Relaxed structures: Zn0.0625Cd0.9375Te/Cd0.6875Mg0.3125Te on CdTe(001)

Each layer is strained to the substrate's lattice, and an alloy is one quasirandom cell.

A superlattice of the two layers (Cd40Mg6Te48Zn2), relaxed in r2SCAN:
96
Lattice="9.232 0 0 0 9.232 0 0 0 38.7885" pbc="T T T"
Zn 0.001 0.004 0.796
Cd 4.615 0.002 0.791
Cd 0 4.616 0.756
Cd 4.614 4.616 0.776
Te 2.203 0.001 2.306
Te 7.029 0.001 2.304
Te 2.303 4.616 2.392
Te 6.927 4.616 2.39
Cd 2.289 2.284 3.986
Cd 6.941 2.284 3.984
Cd 2.289 6.949 3.984
Cd 6.941 6.949 3.983
Te 4.616 2.301 5.603
Te 9.231 2.309 5.637
Te 4.616 6.931 5.602
Te 9.231 6.923 5.636
Cd 4.615 0 7.244
Cd 9.231 0 7.257
Cd -0.001 4.616 7.267
Cd 4.616 4.616 7.253
Te 2.309 0 8.876
Te 6.921 0 8.877
Te 2.302 4.616 8.905
Te 6.929 4.616 8.905
Cd 2.281 2.292 10.526
Cd 6.95 2.292 10.526
Cd 2.281 6.939 10.526
Cd 6.95 6.939 10.526
Te 4.616 2.309 12.116
Te 4.616 6.923 12.116
Te -0.001 2.206 12.206
Te -0.001 7.025 12.206
Zn -0.001 -0.001 13.714
Cd 4.616 0 13.739
Cd -0.001 4.616 13.725
Cd 4.616 4.616 13.737
Te 2.196 0 15.238
Te 7.035 0 15.239
Te 2.306 4.616 15.355
Te 6.925 4.616 15.356
Cd 2.293 2.271 16.931
Cd 6.939 2.271 16.932
Cd 2.292 6.961 16.93
Cd 6.939 6.96 16.931
Te 0.001 2.297 18.582
Te 4.615 2.254 18.554
Te 0 6.933 18.583
Te 4.615 6.979 18.554
Cd 4.615 4.617 20.132
Cd 0.001 0 20.226
Mg 4.614 0.001 20.19
Cd 0.002 4.615 20.197
Te 2.347 0 21.808
Te 6.885 0.002 21.802
Te 2.325 4.614 21.804
Te 6.907 4.613 21.799
Cd 2.32 2.307 23.446
Cd 6.913 2.307 23.442
Cd 2.32 6.923 23.442
Cd 6.913 6.924 23.432
Te 4.618 2.333 25.099
Te 9.231 2.309 25.065
Te 4.621 6.893 25.09
Te 9.228 6.923 25.055
Mg 4.624 4.615 26.69
Cd 9.225 4.618 26.704
Cd 4.624 9.227 26.691
Cd 9.225 9.229 26.695
Te 2.344 4.647 28.29
Te 6.889 4.619 28.316
Te 2.311 9.199 28.321
Te 6.923 9.23 28.348
Cd 2.327 2.317 29.902
Mg 6.913 2.32 29.89
Mg 2.321 6.911 29.914
Mg 6.911 6.913 29.903
Te 9.23 6.914 31.445
Te 4.652 2.291 31.526
Te 9.205 2.318 31.47
Te 4.618 6.942 31.498
Cd 4.619 4.624 33.144
Cd 9.23 4.623 33.109
Mg 4.616 9.224 33.102
Cd 9.228 9.225 33.085
Te 2.327 9.231 34.684
Te 6.902 9.228 34.691
Te 2.288 4.617 34.764
Te 6.946 4.621 34.773
Cd 2.275 2.277 36.361
Cd 6.956 2.277 36.363
Cd 2.275 6.955 36.364
Cd 6.956 6.956 36.373
Te 4.614 2.304 37.947
Te 0 2.191 38.048
Te 4.613 6.93 37.951
Te 0.002 7.045 38.053
